Relaxed structures: P6422 TaSi2(0001) on F-43m CdSe(110)

5 cells of TaSi2(0001) on 4 of CdSe(110), with [1-100] along [1-10]; the film is strained by +4.7% and +2.5% in the plane and −1.2% along its normal. The learned potential PET-MAD placed the film on the substrate, for up to three pairs of terminations. DFT then relaxed up to 6 Å on each side of the interface, with the rest of the substrate held and the rest of the film rigid, and the same atoms of each slab alone.

The interface (44 Cd, 44 Se, 60 Si and 30 Ta atoms), relaxed in r2SCAN+rVV10:
178
Lattice="-8.6421 0 0 -4.3211 -12.2218 0 0 0 48" pbc="T T F"
Se -10.797 -10.529 6.542
Se -6.476 -10.529 6.542
Se -6.476 -4.418 6.542
Se -2.155 -4.418 6.542
Cd -8.637 -11.743 7.274
Cd -4.316 -11.743 7.274
Cd -8.637 -5.632 7.274
Cd -4.316 -5.632 7.274
Cd -10.798 -9.151 8.767
Cd -6.477 -9.151 8.767
Cd -6.477 -3.04 8.767
Cd -2.156 -3.04 8.767
Se -8.639 -7.624 8.936
Se -4.318 -7.624 8.936
Se -8.639 -1.513 8.936
Se -4.318 -1.513 8.936
Se -10.798 -10.648 11.004
Se -6.477 -10.648 11.004
Se -6.477 -4.537 11.004
Se -2.156 -4.537 11.004
Cd -8.637 -12.181 11.093
Cd -4.316 -12.181 11.093
Cd -8.637 -6.07 11.093
Cd -4.316 -6.07 11.093
Cd -10.803 -9.166 13.199
Cd -6.482 -9.166 13.199
Se -8.642 -7.639 13.199
Se -4.321 -7.639 13.199
Cd -6.482 -3.056 13.199
Cd -2.16 -3.056 13.199
Se -8.642 -1.528 13.199
Se -4.321 -1.528 13.199
Se -10.803 -10.694 15.359
Se -6.482 -10.694 15.359
Cd -8.642 -6.111 15.359
Cd -4.321 -6.111 15.359
Se -6.482 -4.583 15.359
Se -2.16 -4.583 15.359
Cd -4.321 0 15.359
Cd 0 0 15.359
Cd -10.803 -9.166 17.52
Cd -6.482 -9.166 17.52
Se -8.642 -7.639 17.52
Se -4.321 -7.639 17.52
Cd -6.482 -3.056 17.52
Cd -2.16 -3.056 17.52
Se -8.642 -1.528 17.52
Se -4.321 -1.528 17.52
Se -10.803 -10.694 19.68
Se -6.482 -10.694 19.68
Cd -8.642 -6.111 19.68
Cd -4.321 -6.111 19.68
Se -6.482 -4.583 19.68
Se -2.16 -4.583 19.68
Cd -4.321 0 19.68
Cd 0 0 19.68
Cd -10.803 -9.166 21.841
Cd -6.482 -9.166 21.841
Se -8.642 -7.639 21.841
Se -4.321 -7.639 21.841
Cd -6.482 -3.056 21.841
Cd -2.16 -3.056 21.841
Se -8.642 -1.528 21.841
Se -4.321 -1.528 21.841
Se -6.489 -10.742 23.947
Cd -12.936 -12.175 23.959
Cd -8.675 -12.209 23.992
Se -10.795 -10.642 24.037
Cd -8.649 -6.084 23.972
Cd -4.241 -6.116 23.992
Se -6.448 -4.642 23.965
Se -2.132 -4.545 24.039
Cd -6.544 -2.993 25.957
Cd -10.803 -8.981 26.143
Se -8.51 -7.699 26.072
Se -4.402 -7.634 26.139
Se -4.317 -1.636 26.066
Se -8.656 -1.471 26.116
Cd -6.417 -9.362 26.179
Cd -2.101 -3.096 26.325
Se -6.374 -11.277 28.08
Se -2.146 -4.926 28.185
Se -10.701 -10.385 28.343
Cd -7.585 -7.133 28.414
Cd -4.594 -6.221 28.403
Cd -4.484 -0.408 28.351
Cd -8.344 -0.566 28.624
Se -7.082 -3.263 28.702
Ta -6.311 -11.756 30.651
Ta -10.355 -9.351 30.716
Si -5.016 -9.293 30.744
Si -7.662 -9.199 30.67
Si -3.243 -7.104 30.75
Si -9.128 -6.921 30.719
Si -7.484 -4.527 30.686
Ta -1.97 -4.514 30.729
Si -3.408 -2.075 30.696
Si -0.982 -2.012 30.688
Ta -5.99 -1.944 30.721
Si -11.442 -11.795 30.789
Si -8.983 -11.758 30.832
Ta -6.125 -6.854 30.817
Si -4.804 -4.454 30.806
Ta -3.962 -10.563 32.804
Si -6.95 -10.539 32.836
Ta -8.394 -3.222 32.772
Si -1.006 -0.724 32.801
Si -9.622 -10.518 32.913
Si -11.233 -8.157 32.879
Ta -8.313 -8.094 32.949
Si -5.3 -8.099 32.891
Si -9.673 -5.655 32.85
Si -6.963 -5.705 32.921
Ta -3.909 -5.676 32.884
Si -5.31 -3.21 32.889
Si -2.632 -3.222 32.869
Si -6.995 -0.857 32.866
Ta -3.95 -0.789 32.951
Ta -10.464 -11.803 35.025
Si -4.649 -11.842 35.015
Si -7.618 -11.674 35.042
Ta -6.154 -9.319 35.042
Si -3.318 -9.28 35.024
Si -4.646 -6.957 35.046
Ta -10.467 -6.894 35.035
Si -8.984 -4.499 35.011
Ta -6.144 -4.443 35.04
Si -3.302 -4.363 35.042
Si -4.662 -2.087 35.049
Si -7.646 -1.965 35.02
Ta -1.824 -1.977 35.019
Si -8.978 -9.422 35.061
Si -7.63 -6.807 35.055
Si -11.933 -11.819 37.189
Ta -6.145 -11.778 37.189
Si -8.993 -11.732 37.186
Si -7.612 -9.375 37.189
Ta -10.466 -9.333 37.189
Si -4.672 -9.288 37.186
Ta -6.145 -6.889 37.189
Si -3.291 -6.93 37.189
Si -8.993 -6.844 37.186
Si -7.612 -4.486 37.189
Si -4.672 -4.399 37.186
Ta -1.824 -4.445 37.189
Si -8.993 -1.955 37.186
Ta -6.145 -2 37.189
Si -3.291 -2.042 37.189
Si -9.664 -10.552 39.329
Si -6.944 -10.558 39.333
Ta -3.984 -10.556 39.346
Si -11.265 -8.114 39.333
Ta -8.305 -8.111 39.346
Si -5.343 -8.107 39.329
Si -9.664 -5.663 39.329
Si -6.944 -5.669 39.333
Ta -3.984 -5.667 39.346
Ta -8.305 -3.223 39.346
Si -5.343 -3.219 39.329
Si -2.623 -3.225 39.333
Si -6.944 -0.78 39.333
Ta -3.984 -0.778 39.346
Si -1.022 -0.774 39.329
Ta -10.46 -11.775 41.38
Ta -6.139 -9.331 41.38
Ta -10.46 -6.886 41.38
Ta -6.139 -4.442 41.38
Ta -1.818 -1.997 41.38
Si -4.791 -11.821 41.5
Si -7.485 -11.734 41.498
Si -9.112 -9.376 41.5
Si -11.806 -9.289 41.498
Si -4.791 -6.932 41.5
Si -7.485 -6.845 41.498
Si -9.112 -4.488 41.5
Si -3.164 -4.401 41.498
Si -7.485 -1.956 41.498
Si -4.791 -2.043 41.5

The strained slab of P6422 TaSi2(0001) alone (60 Si and 30 Ta atoms), relaxed in r2SCAN+rVV10:
90
Lattice="-8.6421 0 0 -4.3211 -12.2218 0 0 0 24" pbc="T T F"
Si -11.315 -11.769 6.43
Si -0.948 -2.066 6.427
Si -7.66 -9.394 6.541
Si -5.232 -9.399 6.546
Si -3.105 -6.992 6.531
Si -9.184 -6.833 6.522
Si -4.595 -4.458 6.539
Si -7.022 -4.432 6.54
Si -8.885 -11.845 6.564
Si -3.375 -1.993 6.565
Ta -6.262 -11.861 6.722
Ta -10.295 -9.308 6.729
Ta -6.125 -6.916 6.714
Ta -1.964 -4.525 6.73
Ta -5.995 -1.972 6.721
Ta -3.979 -10.583 8.678
Si -11.301 -8.164 8.736
Si -9.602 -5.671 8.737
Ta -8.282 -3.253 8.678
Si -7.004 -0.788 8.698
Si -0.935 -0.824 8.7
Si -9.617 -10.616 8.769
Si -6.954 -10.556 8.78
Ta -8.351 -8.138 8.763
Si -5.269 -8.122 8.761
Si -6.993 -5.711 8.757
Ta -3.912 -5.696 8.772
Si -5.307 -3.282 8.778
Si -2.643 -3.218 8.77
Ta -3.972 -0.807 8.845
Si -4.645 -11.859 10.889
Ta -10.448 -11.824 10.922
Si -7.596 -11.716 10.938
Si -8.98 -9.438 10.919
Si -11.932 -9.32 10.894
Ta -6.128 -9.346 10.935
Si -4.649 -6.981 10.922
Ta -10.452 -6.917 10.907
Si -7.612 -6.856 10.918
Si -8.97 -4.515 10.896
Ta -6.134 -4.49 10.934
Si -3.28 -4.395 10.92
Si -4.665 -2.12 10.939
Si -7.616 -1.976 10.888
Ta -1.812 -2.009 10.923
Si -11.92 -11.848 13.076
Si -8.98 -11.761 13.073
Ta -6.132 -11.807 13.076
Ta -10.453 -9.362 13.076
Si -7.599 -9.404 13.076
Si -4.659 -9.317 13.073
Si -3.278 -6.959 13.076
Si -8.98 -6.873 13.073
Ta -6.132 -6.918 13.076
Si -7.599 -4.515 13.076
Ta -1.81 -4.474 13.076
Si -4.659 -4.428 13.073
Si -3.278 -2.071 13.076
Si -8.98 -1.984 13.073
Ta -6.132 -2.029 13.076
Si -9.651 -10.581 15.217
Si -6.931 -10.587 15.221
Ta -3.971 -10.585 15.233
Si -11.252 -8.143 15.221
Ta -8.292 -8.14 15.233
Si -5.33 -8.136 15.217
Si -9.651 -5.692 15.217
Si -6.931 -5.698 15.221
Ta -3.971 -5.696 15.233
Ta -8.292 -3.252 15.233
Si -2.61 -3.254 15.221
Si -5.33 -3.248 15.217
Si -6.931 -0.809 15.221
Ta -3.971 -0.807 15.233
Si -1.009 -0.803 15.217
Ta -10.447 -11.804 17.267
Ta -6.126 -9.36 17.267
Ta -10.447 -6.915 17.267
Ta -6.126 -4.471 17.267
Ta -1.805 -2.026 17.267
Si -7.472 -11.763 17.385
Si -4.778 -11.85 17.387
Si -9.099 -9.405 17.387
Si -11.793 -9.318 17.385
Si -4.778 -6.961 17.387
Si -7.472 -6.874 17.385
Si -9.099 -4.517 17.387
Si -3.151 -4.43 17.385
Si -4.778 -2.073 17.387
Si -7.472 -1.985 17.385
